Relaxed structures from a DFT study of interstitial Si in SiC (P63mc); 4H polytype

They can include metastable forms, forms that only their symmetry keeps from distorting, and reference structures, such as a clean host or a free molecule. Many lattices were held, and may come from another functional. Learned potentials proposed many of the starting structures, and made any amorphous part.

A supercell with the defect (80 C and 81 Si atoms, charge +3, net moment 1 μB), relaxed in HSE06:
161
Lattice="-6.1558 10.6622 0 7.6948 -2.6655 -10.0772 -12.3116 -5.3311 0" pbc="T T T"
Si 0.005 -5.327 -10.073
Si -4.615 -2.666 -10.072
Si -1.533 -2.664 -10.074
Si -6.158 -0.002 -10.068
Si -3.076 -0.001 -10.067
Si 0.001 -0.002 -10.074
Si -7.693 2.666 -10.072
Si -4.616 2.667 -10.068
Si -1.537 2.664 -10.069
C -6.155 -5.306 -8.216
C -3.04 -5.309 -8.213
C -7.698 -2.663 -8.186
C -4.614 -2.663 -8.182
C -1.536 -2.66 -8.185
C 1.535 -2.664 -8.188
C 4.594 -2.677 -8.217
C -9.234 -0.002 -8.186
C -6.156 0 -8.183
C -3.078 0.002 -8.184
C -0.003 0.002 -8.185
C 3.04 0.022 -8.212
C -10.752 2.656 -8.216
C -7.691 2.668 -8.182
C -4.615 2.665 -8.184
C -1.539 2.663 -8.183
C 1.537 2.666 -8.19
C -6.15 5.334 -8.184
C -3.078 5.329 -8.185
C 0 5.29 -8.212
Si -4.56 -6.185 -7.71
Si 4.559 -0.856 -7.711
Si -0.003 7.044 -7.711
Si -0.005 -3.554 -7.559
Si -6.156 -3.528 -7.571
Si -3.072 -3.535 -7.563
Si -7.693 -0.886 -7.559
Si -4.615 -0.881 -7.556
Si -1.541 -0.885 -7.558
Si 1.519 -0.892 -7.564
Si -9.213 1.766 -7.571
Si -6.149 1.775 -7.556
Si -3.078 1.776 -7.556
Si -0.002 1.776 -7.558
Si 3.071 1.792 -7.566
Si -7.676 4.441 -7.563
Si -4.619 4.437 -7.558
Si -1.552 4.429 -7.563
Si 1.548 4.43 -7.566
Si -3.102 7.096 -7.572
Si -12.313 3.555 -6.236
C -7.657 -6.241 -5.656
C -9.225 -3.559 -5.667
C -3.093 -3.562 -5.666
C -6.156 -3.51 -5.666
C -10.775 -0.877 -5.667
C -7.693 -0.886 -5.664
C -4.612 -0.878 -5.662
C -1.538 -0.891 -5.663
C 1.55 -0.894 -5.667
C -12.313 1.822 -5.655
C -9.198 1.757 -5.666
C -6.149 1.774 -5.663
C -3.074 1.784 -5.663
C 0.002 1.778 -5.664
C -10.812 4.422 -5.654
C -7.71 4.437 -5.665
C -4.629 4.435 -5.664
C -1.54 4.458 -5.666
C -6.169 7.105 -5.664
C -3.121 7.085 -5.667
Si -1.542 -2.662 -5.039
Si -7.707 -2.641 -5.029
Si -4.601 -2.634 -5.03
Si -9.219 -0.021 -5.029
Si -6.15 0.003 -5.035
Si -3.071 0.009 -5.04
Si -0.003 0.003 -5.041
Si 3.04 0.022 -5.021
Si -7.661 2.665 -5.03
Si -4.613 2.661 -5.039
Si -1.536 2.663 -5.04
Si 1.533 2.663 -5.038
Si -6.157 5.333 -5.037
Si -3.099 5.304 -5.031
Si -0.001 5.288 -5.019
Si -9.195 5.355 -5.018
Si -4.652 7.996 -5.031
Si -6.154 -5.154 -4.902
Si -10.62 2.581 -4.902
Si -1.695 7.908 -4.904
C -10.768 -2.663 -3.154
C -3.077 0.001 -3.152
C 0.003 -0.002 -3.153
C -4.618 2.665 -3.153
C -1.537 2.669 -3.153
C -6.158 5.329 -3.153
C -7.699 7.993 -3.153
C -9.223 -5.336 -3.149
C -7.693 -2.664 -3.146
C -4.617 -2.664 -3.147
C -12.311 0.011 -3.148
C -9.232 0.001 -3.147
C -6.157 -0.001 -3.15
C -13.863 2.658 -3.094
C -10.763 2.66 -3.094
C -7.694 2.665 -3.147
C -12.311 5.343 -3.094
C -9.244 5.325 -3.147
C -3.081 5.329 -3.148
C -4.62 7.995 -3.148
Si -10.775 -4.439 -2.528
Si -7.71 -4.423 -2.486
Si -12.309 -1.782 -2.527
Si -9.229 -1.774 -2.517
Si -6.153 -1.77 -2.514
Si -3.075 -1.773 -2.526
Si -13.86 0.863 -2.488
Si -10.764 0.865 -2.486
Si -7.688 0.888 -2.513
Si -4.618 0.889 -2.529
Si -1.538 0.89 -2.534
Si -3.082 3.55 -2.527
Si -15.416 3.559 -2.488
Si -12.312 3.554 -2.486
Si -9.207 3.559 -2.486
Si -6.152 3.555 -2.522
Si -10.754 6.24 -2.486
Si -7.688 6.22 -2.522
Si -4.622 6.216 -2.516
Si -6.161 8.883 -2.527
C -10.763 -4.44 -0.633
C -12.304 -1.771 -0.632
C -9.222 -1.771 -0.628
C -6.152 -1.777 -0.62
C -13.85 0.884 -0.609
C -10.771 0.886 -0.608
C -7.694 0.891 -0.621
C -4.622 0.892 -0.632
C -1.537 0.89 -0.634
C -15.393 3.556 -0.609
C -12.312 3.554 -0.612
C -9.231 3.556 -0.609
C -6.162 3.558 -0.63
C -3.083 3.557 -0.631
C -13.851 6.222 -0.608
C -10.768 6.221 -0.608
C -7.696 6.21 -0.631
C -4.617 6.219 -0.622
C -9.232 8.88 -0.631
C -6.156 8.879 -0.631
Si -3.087 -0.004 -0.05
Si 0.008 -0.006 -0.051
Si -1.539 2.675 -0.05
Si -10.755 -2.657 -0.035
Si -6.159 -0.001 -0.006
Si -4.631 2.671 -0.037
Si -6.157 5.329 -0.006
Si -3.083 5.33 -0.001
Si -10.774 7.998 0
Si -7.697 7.98 -0.036
Si -4.62 7.992 -0.001
